Relaxed point defects in BiAsO4 (P21/c)

Each is one defect in a periodic cell, named by the atoms that it adds and removes. Nearby atoms may have rearranged, and its site needn't be the most stable one. Unless it was free, the lattice is the bulk crystal's, which may come from another functional.

Ge in place of one As atom (As11Bi12GeO48, charge -1), loosely relaxed in r2SCAN:
72
Lattice="-6.743 7.2121 -0.012 -1.776 -7.2121 -6.6607 -4.967 -7.2121 6.6486" pbc="T T T"
O -8.164 -1.028 -5.932
As -7.402 -2.42 -5.326
O -4.168 -7.183 -4.928
Bi -1.847 -6.211 -4.823
As -5.38 -6.04 -4.674
O -4.618 -4.644 -4.064
O -6.344 -2.103 -4.041
O -6.559 -6.484 -3.504
O -6.56 0.744 -3.503
O -8.706 -0.723 -3.163
O -8.924 -5.098 -2.643
O -2.203 -5.119 -2.608
O -10.645 -2.572 -2.612
O -3.902 -2.59 -2.595
As -9.888 -1.174 -1.998
As -3.138 -1.189 -1.996
Bi -6.682 -0.971 -1.907
Bi -6.667 -8.18 -1.806
O -4.339 -0.03 -1.77
O -4.351 -7.234 -1.743
O -6.666 -10.827 -1.584
O -6.653 -3.617 -1.598
O -6.666 3.578 -1.612
As -7.858 -4.774 -1.372
Bi -4.332 -4.563 -1.448
Bi -11.087 -4.519 -1.414
As -7.862 2.419 -1.358
Bi -4.318 2.641 -1.45
O -7.077 -6.163 -0.763
O -8.798 -8.713 -0.726
O -8.808 -1.495 -0.73
O -2.065 -1.51 -0.728
O -7.095 1.028 -0.75
O -9.055 -11.557 -0.188
O -9.033 -4.356 -0.189
O -2.301 -4.338 -0.175
O -11.145 -2.885 0.139
O -4.435 -2.87 0.163
O -4.445 4.328 0.168
O -6.461 -8.219 0.694
O -11.421 -5.703 0.71
O -4.664 -5.727 0.697
O -6.367 -1.021 0.732
O -4.674 1.492 0.711
As -5.623 -2.428 1.345
Bi -9.071 -9.907 1.444
Ge -5.664 -9.659 1.357
Bi -9.247 -2.611 1.449
Bi -2.409 -2.631 1.449
O -6.923 -10.869 1.558
O -6.808 -3.591 1.572
O -6.83 3.628 1.563
O -9.14 -7.176 1.724
O -9.13 0.036 1.734
Bi -6.822 -6.3 1.798
Bi -6.805 0.948 1.875
As -10.339 -6.023 1.98
As -3.593 -6.02 1.981
O -9.59 -4.623 2.585
O -2.839 -4.617 2.57
O -11.231 -2.068 2.615
O -4.531 -2.099 2.601
O -4.78 -6.469 3.147
O -6.923 -7.979 3.466
O -6.924 -0.735 3.498
O -7.163 -5.125 4.051
O -8.855 -2.599 4.071
As -8.104 -1.194 4.665
Bi -11.598 -1.002 4.679
O -9.32 -0.053 4.896
As -6.079 -4.794 5.307
O -5.3 -6.174 5.918

Ge in place of one As atom (As11Bi12GeO48, charge +1), loosely relaxed in r2SCAN:
72
Lattice="-6.743 7.2121 -0.012 -1.776 -7.2121 -6.6607 -4.967 -7.2121 6.6486" pbc="T T T"
O -8.168 -1.034 -5.921
As -7.456 -2.446 -5.281
Bi -4.244 -2.734 -5.204
O -4.198 -7.264 -4.991
As -5.387 -6.104 -4.734
Bi -1.849 -6.119 -4.745
O -4.628 -4.719 -4.097
O -6.396 -2.134 -4.001
O -6.585 -6.52 -3.557
O -6.556 0.779 -3.515
O -8.679 -0.725 -3.169
O -3.923 -2.668 -2.656
O -3.967 -9.716 -2.608
O -8.955 -5.108 -2.601
O -2.165 -5.067 -2.596
As -3.079 -1.241 -2.311
O -4.211 -0.026 -2.1
Bi -6.618 -8.238 -1.972
As -9.889 -1.125 -2.01
Bi -6.702 -0.972 -1.928
O -4.336 -7.153 -1.831
O -6.676 -10.825 -1.663
Bi -4.36 -4.59 -1.455
O -6.679 -3.637 -1.543
O -6.638 3.563 -1.48
Bi -11.088 -4.531 -1.446
Bi -4.379 2.631 -1.442
As -7.899 -4.784 -1.311
As -7.86 2.417 -1.299
O -1.897 -1.399 -1.13
O -8.671 -8.795 -0.702
O -7.134 -6.176 -0.68
O -8.84 -1.451 -0.722
O -7.117 1.003 -0.725
O -9.108 -4.264 -0.178
O -2.334 -4.342 -0.152
O -4.454 -2.865 0.153
O -11.234 -2.706 0.193
O -4.511 4.286 0.205
O -5.464 -8.793 0.357
O -4.709 1.436 0.668
O -4.773 -5.676 0.795
O -11.491 -5.477 0.786
O -6.437 -1.049 0.759
As -5.635 -2.427 1.317
O -9.206 -7.109 1.533
Bi -2.428 -2.696 1.538
Bi -9.336 -2.482 1.526
O -7.043 -10.84 1.599
O -6.832 -3.593 1.625
O -6.892 3.62 1.633
O -9.225 0.015 1.786
Bi -6.926 -5.851 1.894
Bi -6.826 0.953 1.888
Ge -5.97 -9.529 1.969
As -10.347 -5.965 1.956
As -3.687 -6.044 2.055
O -9.453 -4.64 2.58
O -2.885 -4.641 2.629
O -4.557 -2.132 2.603
O -7.069 -8.272 2.824
O -11.222 -2.212 2.844
O -4.833 -6.502 3.243
O -6.913 -0.757 3.516
O -7.126 -5.193 4.058
O -8.887 -2.53 4.172
As -8.021 -1.184 4.759
Bi -11.383 -0.946 4.978
O -9.167 0.021 5.089
As -6.054 -4.791 5.328
O -5.228 -6.123 5.984
O -7.298 -4.376 6.445

Ge in place of one As atom (As11Bi12GeO48, charge +3, atomic moments summing to 1.7 μB), loosely relaxed in r2SCAN:
72
Lattice="-6.743 7.2121 -0.012 -1.776 -7.2121 -6.6607 -4.967 -7.2121 6.6486" pbc="T T T"
O -8.197 -1.006 -5.927
As -7.437 -2.42 -5.324
Bi -4.209 -2.648 -5.18
O -4.265 -7.215 -4.96
As -5.437 -6.018 -4.736
Bi -2.107 -6.274 -4.587
O -4.634 -4.674 -4.065
O -6.36 -2.139 -4.051
O -6.607 -6.552 -3.592
O -6.642 0.765 -3.566
O -8.728 -0.764 -3.181
O -8.729 -5.066 -2.708
O -10.619 -2.6 -2.738
O -2.241 -5.153 -2.575
O -3.84 -2.57 -2.635
Bi -6.676 -8.157 -2.062
As -9.915 -1.23 -2.022
As -3.156 -1.154 -1.968
Bi -6.617 -0.957 -1.951
Bi -10.728 -4.701 -1.888
O -4.356 -7.274 -1.777
O -4.404 -0.057 -1.686
O -6.705 3.603 -1.679
O -6.552 -3.626 -1.585
Bi -4.339 -4.549 -1.473
As -7.874 2.416 -1.357
As -7.704 -4.824 -1.344
O -6.551 -10.964 -1.132
O -8.746 -8.855 -0.756
O -6.97 -6.243 -0.797
O -8.778 -1.551 -0.797
O -7.066 1.04 -0.771
O -2.046 -1.542 -0.716
O -8.958 -4.385 -0.25
O -2.301 -4.341 -0.179
O -11.075 -2.759 0.048
O -4.421 -2.833 0.142
O -4.497 4.379 0.142
Ge -5.677 -10.963 0.521
O -11.616 -5.411 0.705
O -6.454 -1.097 0.735
O -4.779 1.553 0.704
O -4.728 -5.651 0.792
Bi -9.1 -2.6 1.195
As -5.626 -2.468 1.303
O -6.843 -3.654 1.424
Bi -2.358 -2.64 1.376
O -9.323 -7.091 1.516
O -6.883 3.644 1.497
O -6.987 -10.899 1.629
O -9.244 -0.089 1.677
Bi -6.841 0.922 1.747
O -5.588 -8.596 1.789
As -10.436 -5.935 1.944
As -3.599 -6.069 1.988
Bi -6.75 -5.916 2.068
O -9.687 -4.537 2.544
O -11.44 -1.793 2.531
O -9.371 2.467 2.492
O -4.648 -2.296 2.671
O -4.733 -6.31 3.265
O -6.945 -0.729 3.509
O -6.951 -7.683 3.646
O -6.959 -4.706 3.95
O -9.037 -2.465 4.08
As -8.098 -1.189 4.709
Bi -11.673 -0.865 5.043
O -9.19 0.069 5.036
Bi -9.476 -4.405 5.147
As -6.175 -4.783 5.431
O -5.551 -6.231 6.025
O -7.408 -4.364 6.504

Ge in place of one As atom (As11Bi12GeO48, charge +2, atomic moments summing to 0.9 μB), loosely relaxed in r2SCAN:
72
Lattice="-6.743 7.2121 -0.012 -1.776 -7.2121 -6.6607 -4.967 -7.2121 6.6486" pbc="T T T"
O -8.151 -1.022 -5.922
As -7.457 -2.454 -5.296
Bi -4.278 -2.711 -5.207
O -4.183 -7.255 -4.974
As -5.379 -6.099 -4.736
Bi -1.852 -6.109 -4.707
O -4.643 -4.706 -4.099
O -6.403 -2.155 -4.012
O -6.599 -6.514 -3.579
O -6.551 0.78 -3.542
O -8.685 -0.709 -3.176
O -10.646 -2.561 -2.672
O -8.952 -5.119 -2.587
O -2.172 -5.062 -2.589
O -3.944 -2.674 -2.619
As -3.117 -1.261 -2.199
Bi -6.643 -8.2 -2.027
As -9.898 -1.156 -2.027
O -4.227 -0.024 -2.041
O -4.364 -7.199 -1.856
Bi -6.726 -0.988 -1.933
O -6.65 -10.83 -1.654
Bi -11.004 -4.64 -1.604
O -6.677 -3.613 -1.551
Bi -4.378 -4.615 -1.451
O -6.652 3.559 -1.484
Bi -4.37 2.59 -1.424
As -7.889 -4.756 -1.292
As -7.868 2.411 -1.287
O -1.95 -1.437 -1.004
O -8.7 -8.782 -0.702
O -7.126 -6.153 -0.686
O -8.852 -1.464 -0.736
O -7.115 0.994 -0.723
O -9.126 -4.228 -0.196
O -2.346 -4.373 -0.136
O -4.499 -9.392 0.055
O -4.468 -2.89 0.157
O -4.51 4.294 0.184
O -5.634 -8.782 0.437
O -4.699 1.426 0.655
O -4.762 -5.726 0.787
O -11.465 -5.353 0.785
O -6.466 -1.075 0.759
As -5.634 -2.435 1.318
O -9.216 -7.117 1.522
Bi -2.417 -2.69 1.512
O -7.057 -10.826 1.622
O -6.84 -3.598 1.65
O -6.9 3.619 1.604
Bi -9.219 -2.558 1.654
O -9.205 -0.021 1.806
Bi -6.834 0.94 1.823
As -10.346 -5.951 1.927
Bi -6.922 -5.876 1.93
As -3.678 -6.085 2.047
Ge -6.015 -9.575 2.168
O -9.385 -4.68 2.591
O -2.873 -4.68 2.63
O -4.56 -2.126 2.598
O -11.171 -2.299 2.809
O -7.037 -8.276 2.968
O -4.829 -6.526 3.238
O -6.927 -0.738 3.507
O -7.117 -5.202 4.074
O -8.855 -2.539 4.119
As -8.03 -1.183 4.746
Bi -11.43 -0.902 5.053
O -9.195 0.016 5.077
As -6.041 -4.775 5.335
O -5.244 -6.132 5.994
O -7.293 -4.365 6.448
